Computed properties of CsCd4P3 (P4/mmm)

This crystal was modelled from CsBe4P3 (P4/mmm; itself a constructed crystal) by replacing Be by Cd.

VASP relaxed the cell in r2SCAN, with PBE PAW potentials (P, Cd, Cs_sv), a 450 eV cutoff, Gaussian smearing of 0.02 eV. That geometry also served for the hybrid HSE06 (VASP).

Computing times, on virtual CPUs of a shared Intel Xeon server
Method | k-points | One run
r2SCAN (VASP) | 6×6×2 | not given
TPSS (Quantum ESPRESSO) | 6×6×2 | 3.8 min on 4 CPUs
DD-r2SCANH (VASP) | 3×3×1 | not given
HSE06 (VASP) | 3×3×1 | not given
One run is the wall time to compute the 8-atom cell from scratch, at fixed geometry with those k-points, plus any analysis of its bands, orbitals and charges, which differs between methods. One run of DD-r2SCANH (VASP) leaves out the run for its permittivity.

The formation energy's elemental references include orthorhombic P. For the thermal conductivity, force constants were fitted to randomly displaced supercells, with k-meshes of their own, for the phonons' Boltzmann equation with three-phonon, four-phonon and isotope scattering. The crystal is perfect, ordered and at its 0 K volume, and conduction and scattering by electrons are left out. With r2SCAN or PBEsol, half of about 90 measured crystals came within a fifth and nine in ten within a factor of 2, not counting the softest and most anharmonic, for which no value is given. Heat that tunnels between modes is added, by Wigner's formula. Where no program gave Born charges under r2SCAN, PBEsol's were used, which in eleven tests changed a value by up to 4%. Where vibrations are sensitive to thermal motion, as here, PBEsol has typically come out a sixth too low. A learned potential lacks long-range dipole forces, and is typically 10 to 25% from DFT.

Tetragonal, P4/mmm (No. 123), with a = 4.443 Å, c = 10.697 Å
Cd 4i (0, 1/2, 0.3394)
P 1b (0, 0, 1/2), 2h (1/2, 1/2, 0.2092)
Cs 1a (0, 0, 0)

At 0 K, r2SCAN finds no imaginary vibration at the zone centre.

Band gap (eV): r2SCAN gives 0.77, HSE06 gives 1.20
Formation energy (eV/atom): r2SCAN gives −0.282
Volume per atom (Å³): r2SCAN gives 26.40
Mean lattice thermal conductivity at 300 K (W/(m K)): r2SCAN gives 1.21

In r2SCAN the gap is direct; the valence edge is mainly P p; the conduction edge is mainly Cd s. All-electron LDA in the program FLEUR disagrees on the band gap, giving 0.30 eV. The machine-learned potential PET-OMat-S disagrees on the mean lattice thermal conductivity at 300 K, giving 0.84 W/(m K).